Relaxed point defects in Ge (P43212)

Each is one defect in a periodic cell, named by the atoms that it adds and removes. Nearby atoms may have rearranged, and its site needn't be the most stable one. Unless it was free, the lattice is the bulk crystal's, which may come from another functional.

One Ge vacancy (Ge47, charge +2), relaxed in r2SCAN:
47
Lattice="5.9482 5.9482 -7.092 5.9482 -5.9482 -7.092 -5.9482 5.9482 -7.092" pbc="T T T"
Ge 5.4 5.529 -17.722
Ge 4.908 3.761 -16.079
Ge 8.407 3.426 -16.05
Ge 2.457 3.481 -15.978
Ge 2.26 6.991 -15.956
Ge 6.317 0.99 -14.311
Ge 6.692 3.905 -14.303
Ge 0.746 3.968 -14.223
Ge 0.572 6.451 -14.174
Ge 4.037 6.738 -14.177
Ge 0.805 9.937 -14.233
Ge 0.473 0.503 -14.142
Ge 3.912 0.731 -14.139
Ge 9.906 0.773 -14.137
Ge 1.089 8.157 -12.474
Ge 3.784 -1.009 -12.368
Ge 9.576 -0.939 -12.358
Ge 0.973 2.216 -12.449
Ge 6.957 2.254 -12.354
Ge 3.427 2.476 -12.441
Ge 3.744 4.954 -12.397
Ge -0.72 7.97 -10.757
Ge 1.912 -0.819 -10.654
Ge -0.77 2.083 -10.65
Ge 1.863 5.177 -10.656
Ge 7.866 -0.762 -10.576
Ge 5.422 -0.503 -10.585
Ge 5.131 1.992 -10.636
Ge 5.367 5.41 -10.565
Ge -0.599 5.471 -10.589
Ge 2.475 3.276 -9.215
Ge 4.919 -2.209 -8.892
Ge -3.332 3.545 -8.854
Ge 2.24 0.838 -8.785
Ge 4.91 3.733 -8.83
Ge -0.789 3.822 -8.761
Ge 2.247 6.874 -8.847
Ge -3.788 6.962 -8.822
Ge 4.058 0.788 -7.083
Ge 0.525 0.414 -7.029
Ge 3.473 -3.437 -5.365
Ge -2.366 2.483 -5.374
Ge 3.504 2.524 -5.428
Ge 3.723 -0.965 -5.325
Ge 1.264 1.573 -4.969
Ge 1.898 -0.727 -3.547
Ge -0.756 1.951 -3.526

One Ge vacancy (Ge47, charge -2), loosely relaxed in r2SCAN:
47
Lattice="5.9482 5.9482 -7.092 5.9482 -5.9482 -7.092 -5.9482 5.9482 -7.092" pbc="T T T"
Ge 5.398 5.474 -17.684
Ge 8.379 3.44 -16.012
Ge 2.418 3.56 -15.969
Ge 4.901 3.777 -15.975
Ge 2.193 6.972 -15.864
Ge 10.216 0.852 -14.181
Ge 0.681 3.819 -14.203
Ge 6.677 3.924 -14.214
Ge 6.502 0.493 -14.144
Ge 4.048 0.84 -14.13
Ge 0.517 6.337 -14.089
Ge 3.988 6.72 -14.108
Ge 0.729 10.241 -14.069
Ge 0.866 1.674 -12.843
Ge 0.983 8.168 -12.542
Ge 3.698 -0.974 -12.375
Ge 9.665 -0.903 -12.401
Ge 6.944 2.18 -12.395
Ge 3.311 2.439 -12.41
Ge 9.393 2.429 -12.449
Ge 3.743 4.916 -12.351
Ge 3.453 8.421 -12.401
Ge -0.736 1.989 -10.77
Ge 5.124 2.025 -10.695
Ge 1.917 -0.761 -10.599
Ge 7.883 -0.7 -10.605
Ge 5.408 -0.463 -10.611
Ge 1.967 5.201 -10.597
Ge -0.498 5.38 -10.649
Ge -0.839 7.882 -10.629
Ge 5.435 5.453 -10.546
Ge -3.158 7.053 -9.212
Ge 4.906 -2.185 -8.924
Ge 2.484 3.487 -8.901
Ge -1.033 3.702 -8.929
Ge 2.21 0.999 -8.82
Ge 4.964 3.75 -8.812
Ge 2.283 6.906 -8.768
Ge -3.501 3.53 -8.745
Ge 0.739 3.953 -7.159
Ge 0.513 0.482 -7.049
Ge 4.014 0.772 -7.031
Ge 1.022 2.201 -5.365
Ge 3.48 2.533 -5.38
Ge 3.685 -1.036 -5.287
Ge -0.726 1.992 -3.58
Ge 1.94 -0.845 -3.499

One Ge vacancy (Ge47, charge -4), loosely relaxed in r2SCAN:
47
Lattice="5.9482 5.9482 -7.092 5.9482 -5.9482 -7.092 -5.9482 5.9482 -7.092" pbc="T T T"
Ge 5.418 5.522 -17.654
Ge 2.448 3.382 -16.058
Ge 8.412 3.428 -16.014
Ge 4.909 3.754 -16.008
Ge 2.223 6.96 -15.88
Ge 2.422 9.469 -15.905
Ge 4.041 0.841 -14.199
Ge 0.764 3.842 -14.243
Ge 6.696 3.913 -14.246
Ge 6.511 0.483 -14.148
Ge 10.226 0.865 -14.145
Ge 0.561 6.381 -14.093
Ge 4.013 6.732 -14.131
Ge 0.732 10.323 -14.128
Ge 0.826 1.596 -13.012
Ge 3.304 2.398 -12.451
Ge 1.001 8.251 -12.549
Ge 3.752 -0.949 -12.391
Ge 9.681 -0.891 -12.37
Ge 6.945 2.193 -12.407
Ge 9.412 2.457 -12.412
Ge 3.696 4.899 -12.39
Ge -0.626 2.065 -10.781
Ge 5.119 2.036 -10.698
Ge -0.686 7.963 -10.692
Ge 1.938 -0.782 -10.618
Ge 7.904 -0.733 -10.576
Ge 5.431 -0.456 -10.597
Ge 1.933 5.183 -10.601
Ge 5.432 5.418 -10.622
Ge -0.528 5.462 -10.576
Ge 4.938 -2.201 -8.927
Ge 2.466 3.462 -8.913
Ge -1.05 3.701 -8.904
Ge 2.251 0.965 -8.816
Ge 4.935 3.787 -8.837
Ge 2.305 6.889 -8.768
Ge -3.937 6.849 -8.612
Ge 0.746 3.939 -7.152
Ge 0.536 0.463 -7.045
Ge 4.041 0.795 -7.03
Ge 1.061 2.18 -5.355
Ge 3.713 -0.996 -5.258
Ge -2.474 2.493 -5.348
Ge 3.522 2.533 -5.343
Ge -0.739 1.974 -3.599
Ge 1.962 -0.74 -3.467

One Ge vacancy (Ge47, charge +1, atomic moments summing to 0.6 μB), loosely relaxed in r2SCAN:
47
Lattice="5.9482 5.9482 -7.092 5.9482 -5.9482 -7.092 -5.9482 5.9482 -7.092" pbc="T T T"
Ge 5.421 5.506 -17.722
Ge 4.925 3.746 -16.073
Ge 2.464 3.456 -15.982
Ge 8.417 3.467 -16.026
Ge 2.23 6.966 -15.972
Ge 6.351 0.981 -14.322
Ge 6.7 3.964 -14.287
Ge 0.78 9.912 -14.273
Ge 0.753 3.953 -14.228
Ge 0.546 6.431 -14.179
Ge 4.004 6.737 -14.177
Ge 0.492 0.483 -14.141
Ge 3.938 0.738 -14.146
Ge 9.926 0.764 -14.141
Ge 1.062 8.14 -12.491
Ge 3.763 -1.01 -12.375
Ge 9.607 -0.974 -12.37
Ge 0.998 2.198 -12.442
Ge 6.974 2.291 -12.392
Ge 3.452 2.478 -12.448
Ge 3.706 4.96 -12.386
Ge 5.16 1.99 -10.684
Ge -0.762 2.062 -10.657
Ge -0.729 7.944 -10.749
Ge 1.936 -0.78 -10.626
Ge 7.884 -0.802 -10.593
Ge 5.444 -0.508 -10.624
Ge 1.908 5.101 -10.59
Ge -0.544 5.439 -10.561
Ge 5.361 5.425 -10.576
Ge 4.927 -2.191 -8.905
Ge -3.381 3.522 -8.909
Ge 4.916 3.698 -8.882
Ge 2.276 6.893 -8.866
Ge 2.237 0.958 -8.811
Ge 2.45 3.464 -8.813
Ge -0.893 3.785 -8.76
Ge -3.758 6.937 -8.821
Ge 0.498 0.478 -7.08
Ge 4.027 0.743 -7.08
Ge 3.49 -3.458 -5.377
Ge -2.415 2.479 -5.371
Ge 3.492 2.489 -5.42
Ge 3.757 -0.989 -5.305
Ge 1.215 1.584 -5.01
Ge 1.901 -0.663 -3.602
Ge -0.79 1.965 -3.542

One Ge vacancy (Ge47, charge -3, atomic moments summing to 0.6 μB), loosely relaxed in r2SCAN:
47
Lattice="5.9482 5.9482 -7.092 5.9482 -5.9482 -7.092 -5.9482 5.9482 -7.092" pbc="T T T"
Ge 5.415 5.491 -17.666
Ge 2.428 3.44 -16.005
Ge 8.403 3.433 -16.013
Ge 4.899 3.746 -15.997
Ge 2.239 6.936 -15.888
Ge 2.447 9.434 -15.922
Ge 10.217 0.873 -14.151
Ge 0.727 3.887 -14.218
Ge 6.689 3.914 -14.241
Ge 0.755 10.241 -14.158
Ge 6.534 0.473 -14.149
Ge 4.08 0.84 -14.149
Ge 0.54 6.411 -14.107
Ge 4.008 6.727 -14.118
Ge 0.834 1.624 -13.055
Ge 1.003 8.238 -12.53
Ge 3.753 -0.957 -12.378
Ge 9.677 -0.89 -12.381
Ge 6.947 2.185 -12.411
Ge 3.306 2.41 -12.438
Ge 9.405 2.472 -12.438
Ge 3.714 4.904 -12.377
Ge -0.677 2.021 -10.786
Ge 5.123 2.035 -10.699
Ge -0.718 7.959 -10.685
Ge 1.937 -0.784 -10.616
Ge 7.896 -0.749 -10.591
Ge 5.426 -0.452 -10.588
Ge 1.945 5.192 -10.604
Ge 5.422 5.433 -10.592
Ge -0.52 5.472 -10.598
Ge 4.926 -2.184 -8.917
Ge 2.467 3.47 -8.914
Ge -1.032 3.728 -8.927
Ge 2.232 0.976 -8.829
Ge 4.936 3.769 -8.837
Ge 2.308 6.896 -8.776
Ge -3.806 6.852 -8.626
Ge 0.744 3.929 -7.153
Ge 0.528 0.466 -7.055
Ge 4.024 0.807 -7.038
Ge 1.052 2.174 -5.355
Ge 3.705 -0.981 -5.262
Ge -2.475 2.492 -5.336
Ge 3.508 2.536 -5.346
Ge -0.733 1.983 -3.587
Ge 1.944 -0.776 -3.464

One interstitial Ge atom (Ge49, charge +2), loosely relaxed in r2SCAN:
49
Lattice="5.9482 5.9482 -7.092 5.9482 -5.9482 -7.092 -5.9482 5.9482 -7.092" pbc="T T T"
Ge 5.472 5.339 -17.814
Ge 2.498 3.466 -16.164
Ge 4.942 3.702 -16.069
Ge 2.317 6.958 -16.031
Ge 2.351 9.467 -15.971
Ge 4.15 0.763 -14.355
Ge 0.823 3.997 -14.413
Ge 0.566 0.444 -14.254
Ge 6.71 3.905 -14.324
Ge 0.577 6.458 -14.27
Ge 6.573 0.44 -14.231
Ge 10.033 0.806 -14.224
Ge 4.028 6.756 -14.187
Ge 0.671 9.863 -14.215
Ge 1.347 2.217 -12.824
Ge 3.737 2.509 -12.695
Ge 9.687 -1.002 -12.498
Ge 3.764 -0.932 -12.498
Ge 7.051 2.162 -12.54
Ge 3.819 4.961 -12.464
Ge 1.088 8.064 -12.487
Ge 5.26 1.963 -10.803
Ge 1.982 -0.807 -10.744
Ge 7.907 -0.776 -10.738
Ge 5.445 -0.5 -10.704
Ge 1.986 5.218 -10.736
Ge -0.529 5.408 -10.652
Ge 5.447 5.502 -10.659
Ge -0.732 7.906 -10.742
Ge 0.902 2.65 -10.522
Ge -1.434 1.672 -10.272
Ge 2.484 -2.484 -8.999
Ge 4.935 -2.175 -8.977
Ge 5.029 3.701 -9.032
Ge 2.223 0.884 -8.857
Ge -3.664 6.929 -8.946
Ge 2.299 6.901 -8.882
Ge 2.566 3.538 -8.803
Ge -1.124 3.807 -8.832
Ge 0.53 0.439 -7.086
Ge 4.056 0.753 -7.122
Ge 0.722 3.905 -7.114
Ge 3.544 -3.503 -5.383
Ge 1.071 2.12 -5.367
Ge -2.409 2.535 -5.426
Ge 3.519 2.452 -5.421
Ge 3.733 -1.024 -5.339
Ge 1.949 -0.779 -3.583
Ge -0.737 2.017 -3.634

One interstitial Ge atom (Ge49, charge +4), loosely relaxed in r2SCAN:
49
Lattice="5.9482 5.9482 -7.092 5.9482 -5.9482 -7.092 -5.9482 5.9482 -7.092" pbc="T T T"
Ge 5.431 5.539 -17.569
Ge 8.382 3.428 -15.974
Ge 2.525 3.511 -16.032
Ge 4.995 3.65 -15.972
Ge 2.267 6.93 -15.896
Ge 0.802 3.862 -14.263
Ge 9.753 0.814 -14.154
Ge 6.728 3.986 -14.19
Ge 0.545 6.354 -14.152
Ge 0.748 9.645 -14.243
Ge 6.399 0.529 -14.131
Ge 3.932 0.819 -14.129
Ge 4.04 6.729 -14.147
Ge 0.626 -0.158 -12.881
Ge 3.735 -0.957 -12.376
Ge 9.748 -1.009 -12.411
Ge 6.947 2.209 -12.4
Ge 3.502 2.507 -12.397
Ge 3.708 4.987 -12.373
Ge 1.063 7.962 -12.389
Ge 1.025 2.286 -12.341
Ge 5.519 -0.509 -10.655
Ge -0.729 7.885 -10.661
Ge 7.978 -0.711 -10.619
Ge 5.186 1.992 -10.627
Ge -0.805 2.062 -10.619
Ge 1.923 5.151 -10.619
Ge -0.541 5.41 -10.613
Ge 5.492 5.401 -10.637
Ge 2.024 -0.725 -10.542
Ge -3.548 6.985 -9.03
Ge 4.884 -2.159 -8.886
Ge -3.463 3.473 -8.883
Ge 2.447 3.525 -8.86
Ge 4.896 3.764 -8.859
Ge 2.074 6.933 -8.869
Ge 2.249 1.048 -8.806
Ge -1.028 3.79 -8.831
Ge 5.872 -4.773 -8.43
Ge 0.549 0.515 -7.062
Ge 4.045 0.763 -7.08
Ge 0.751 4.007 -7.093
Ge 1.105 2.22 -5.384
Ge 3.564 2.448 -5.357
Ge -2.483 2.519 -5.419
Ge 3.453 -3.45 -5.309
Ge 3.734 -0.998 -5.324
Ge -0.729 2.078 -3.716
Ge 1.989 -0.835 -3.566

One interstitial Ge atom (Ge49, charge +3, atomic moments summing to 0.6 μB), relaxed in r2SCAN:
49
Lattice="5.9482 5.9482 -7.092 5.9482 -5.9482 -7.092 -5.9482 5.9482 -7.092" pbc="T T T"
Ge 5.443 5.521 -17.647
Ge 2.519 3.528 -16.044
Ge 4.983 3.694 -15.991
Ge 2.472 9.407 -15.987
Ge 8.364 3.407 -15.935
Ge 2.261 6.913 -15.907
Ge 0.816 3.876 -14.254
Ge 6.689 3.96 -14.162
Ge 0.543 6.361 -14.159
Ge 0.739 9.656 -14.246
Ge 6.404 0.501 -14.119
Ge 3.946 0.846 -14.12
Ge 9.803 0.778 -14.137
Ge 4.036 6.737 -14.149
Ge 0.764 -0.13 -12.928
Ge 9.732 -1.01 -12.395
Ge 3.654 -0.935 -12.38
Ge 6.987 2.155 -12.377
Ge 3.529 2.528 -12.377
Ge 3.713 5.007 -12.373
Ge 1.049 7.97 -12.395
Ge 1.062 2.309 -12.332
Ge 5.464 -0.542 -10.663
Ge -0.748 7.896 -10.66
Ge 7.929 -0.705 -10.645
Ge -0.78 2.045 -10.638
Ge 5.208 1.978 -10.624
Ge 1.921 5.166 -10.611
Ge -0.545 5.423 -10.609
Ge 5.486 5.434 -10.623
Ge 2.025 -0.748 -10.502
Ge -3.551 6.99 -9.007
Ge 2.443 3.508 -8.875
Ge -1.037 3.777 -8.853
Ge 4.895 3.756 -8.881
Ge 4.859 -2.119 -8.832
Ge 2.244 1.032 -8.797
Ge 2.106 6.91 -8.823
Ge 5.864 -4.769 -8.453
Ge 4.042 0.749 -7.079
Ge 0.743 3.983 -7.11
Ge 0.545 0.494 -7.046
Ge 1.105 2.208 -5.389
Ge -2.494 2.533 -5.432
Ge 3.561 2.454 -5.371
Ge 3.489 -3.457 -5.331
Ge 3.726 -1 -5.319
Ge -0.736 2.133 -3.72
Ge 1.986 -0.821 -3.56
